Relaxed structures: I-42d CuBS2(110) on P63mc CdSe(10-10)

2 cells of CuBS2(110) on 2 of CdSe(10-10), with [1-10] along [0001]; the film is strained by +0.2% and −3.9% in the plane and +1.8% along its normal. The learned potential PET-MAD placed the film on the substrate, for up to three pairs of terminations. DFT then relaxed up to 6 Å on each side of the interface, with the rest of the substrate held and the rest of the film rigid, and the same atoms of each slab alone.

The interface (22 B, 24 Cd, 22 Cu, 44 S and 24 Se atoms), relaxed in r2SCAN+rVV10:
136
Lattice="0 7.0487 0 -8.6569 0 0 0 0 56" pbc="T T F"
Se -6.494 4.154 7.589
Se -2.165 4.154 7.589
Cd -6.49 6.536 8.426
Cd -2.161 6.536 8.426
Cd -4.328 3.524 8.937
Cd 0 3.524 8.937
Se -8.656 0.805 9.057
Se -4.327 0.805 9.057
Se -4.329 4.354 11.491
Se -0.001 4.354 11.491
Cd -8.656 7.003 11.576
Cd -4.328 7.003 11.576
Se -6.493 0.87 12.769
Se -2.164 0.87 12.769
Cd -6.493 3.523 12.769
Cd -2.164 3.523 12.769
Se -6.493 4.394 15.268
Se -2.164 4.394 15.268
Cd -6.493 7.047 15.268
Cd -2.164 7.047 15.268
Se -4.329 0.87 16.517
Se 0 0.87 16.517
Cd -4.329 3.523 16.517
Cd 0 3.523 16.517
Se -4.329 4.394 19.016
Se 0 4.394 19.016
Cd -4.329 7.047 19.016
Cd 0 7.047 19.016
Se -6.493 0.87 20.266
Se -2.164 0.87 20.266
Cd -6.493 3.523 20.266
Cd -2.164 3.523 20.266
Se -6.493 4.394 22.765
Se -2.164 4.394 22.765
Cd -6.493 7.047 22.765
Cd -2.164 7.047 22.765
Cd -0.016 3.462 23.94
Se -0.012 0.823 24.037
Se -4.315 0.86 24.036
Cd -4.31 3.507 23.988
Se -0.076 4.331 26.434
Se -4.111 4.457 26.462
Cd -8.474 6.956 26.533
Cd -4.174 0.075 26.594
Cd -6.387 3.434 27.082
Se -6.393 0.944 27.672
Cd -2.07 3.346 27.919
Se -1.994 0.673 27.991
S -8.203 5.89 29.609
S -3.977 2.339 29.708
B -2.912 0.816 29.994
Cu -7.191 0.859 30.002
S -4.028 6.268 30.097
S -8.364 2.834 30.181
Cu -3.133 4.237 30.326
B -7.563 4.527 30.529
S -1.727 0.866 31.526
S -6.083 4.493 31.644
Cu -0.515 5.981 31.619
Cu -4.916 2.551 31.731
B -0.694 2.469 31.783
B -4.999 6.101 31.771
S -6.074 0.632 31.967
S -1.727 4.098 32.04
S -8.254 2.33 33.375
S -3.907 5.901 33.377
Cu -2.801 0.796 33.545
B -7.138 0.783 33.574
Cu -7.167 4.274 33.626
B -2.82 4.324 33.597
S -3.901 2.737 33.77
S -8.236 6.254 33.757
S -6.062 0.97 35.172
S -1.734 4.494 35.172
B -4.977 2.546 35.37
Cu -0.641 2.544 35.374
Cu -4.969 6.068 35.374
B -0.649 6.07 35.37
S -1.738 0.595 35.565
S -6.066 4.12 35.565
S -3.903 2.357 36.965
S -8.232 5.881 36.965
Cu -7.133 0.779 37.158
B -2.813 0.784 37.159
B -7.142 4.308 37.159
Cu -2.805 4.304 37.158
S -8.225 2.73 37.357
S -3.897 6.255 37.357
S -1.734 0.97 38.752
S -6.062 4.494 38.752
B -0.649 2.546 38.95
B -4.977 6.07 38.95
Cu -4.969 2.544 38.953
Cu -0.641 6.068 38.953
S -6.066 0.595 39.145
S -1.738 4.12 39.145
S -8.232 2.357 40.544
S -3.903 5.881 40.544
B -7.142 0.784 40.739
Cu -2.805 0.779 40.737
Cu -7.133 4.304 40.737
B -2.813 4.308 40.739
S -3.897 2.73 40.937
S -8.225 6.255 40.937
S -6.062 0.97 42.332
S -1.734 4.494 42.332
B -4.977 2.546 42.53
Cu -0.641 2.544 42.533
Cu -4.969 6.068 42.533
B -0.649 6.07 42.53
S -1.738 0.595 42.725
S -6.066 4.12 42.725
S -3.919 2.347 44.153
S -8.247 5.872 44.153
Cu -7.142 0.785 44.288
B -2.819 0.773 44.304
B -7.148 4.297 44.304
Cu -2.814 4.309 44.288
S -8.24 2.731 44.518
S -3.911 6.256 44.518
S -1.731 0.958 45.87
S -6.059 4.482 45.87
B -0.694 2.563 46.112
B -5.022 6.087 46.112
S -6.069 0.657 46.297
S -1.741 4.181 46.297
Cu -4.802 2.651 46.377
Cu -0.473 6.175 46.377
B -7.529 0.577 47.451
B -3.201 4.101 47.451
Cu -3.12 0.796 47.589
Cu -7.449 4.32 47.589
S -8.39 2.257 47.748
S -4.062 5.782 47.748
S -3.792 2.732 48.42
S -8.12 6.256 48.42

The strained slab of I-42d CuBS2(110) alone (22 B, 22 Cu and 44 S atoms), relaxed in r2SCAN+rVV10:
88
Lattice="0 7.0487 0 -8.6569 0 0 0 0 32" pbc="T T F"
S -3.77 2.346 6.502
S -8.099 5.871 6.502
S -8.367 2.82 7.206
S -4.04 6.343 7.204
Cu -7.421 0.754 7.336
Cu -3.092 4.278 7.335
B -3.191 0.983 7.503
B -7.519 4.509 7.503
Cu -4.796 2.448 8.528
Cu -0.468 5.972 8.528
S -1.716 0.894 8.653
S -6.044 4.419 8.653
B -0.669 2.513 8.841
B -4.997 6.038 8.841
S -6.043 0.604 9.067
S -1.715 4.128 9.066
S -8.225 2.359 10.438
S -3.897 5.884 10.437
B -7.13 0.796 10.643
B -2.801 4.321 10.643
Cu -2.807 0.784 10.653
Cu -7.136 4.308 10.653
S -3.905 2.74 10.791
S -8.234 6.264 10.791
S -6.047 0.967 12.223
S -1.718 4.491 12.223
B -4.962 2.543 12.421
Cu -0.625 2.541 12.425
Cu -4.954 6.065 12.425
B -0.633 6.067 12.421
S -1.722 0.592 12.616
S -6.05 4.117 12.616
S -3.887 2.354 14.016
S -8.216 5.878 14.016
Cu -7.117 0.776 14.209
B -2.797 0.781 14.21
B -7.126 4.305 14.21
Cu -2.789 4.301 14.209
S -8.209 2.727 14.408
S -3.881 6.252 14.408
S -1.718 0.967 15.803
S -6.047 4.491 15.803
Cu -4.954 2.541 16.005
B -0.633 2.543 16.001
B -4.962 6.067 16.001
Cu -0.625 6.065 16.005
S -6.05 0.592 16.196
S -1.722 4.117 16.196
S -8.216 2.354 17.596
S -3.887 5.878 17.596
B -7.126 0.781 17.79
Cu -2.789 0.776 17.788
Cu -7.117 4.301 17.788
B -2.797 4.305 17.79
S -3.881 2.727 17.988
S -8.209 6.252 17.988
S -6.047 0.967 19.383
S -1.718 4.491 19.383
B -4.962 2.543 19.581
Cu -0.625 2.541 19.584
Cu -4.954 6.065 19.584
B -0.633 6.067 19.581
S -1.722 0.592 19.776
S -6.05 4.117 19.776
S -3.903 2.344 21.204
S -8.231 5.869 21.204
Cu -7.127 0.782 21.339
Cu -2.798 4.306 21.339
B -2.804 0.769 21.355
B -7.132 4.294 21.355
S -8.224 2.728 21.569
S -3.896 6.253 21.569
S -1.715 0.955 22.922
S -6.043 4.479 22.922
B -0.678 2.56 23.163
B -5.006 6.084 23.163
S -6.053 0.654 23.348
S -1.725 4.178 23.348
Cu -4.786 2.648 23.428
Cu -0.458 6.172 23.428
B -7.514 0.574 24.502
B -3.185 4.098 24.502
Cu -3.105 0.793 24.64
Cu -7.433 4.317 24.64
S -8.374 2.254 24.799
S -4.046 5.779 24.799
S -3.776 2.729 25.471
S -8.104 6.253 25.471
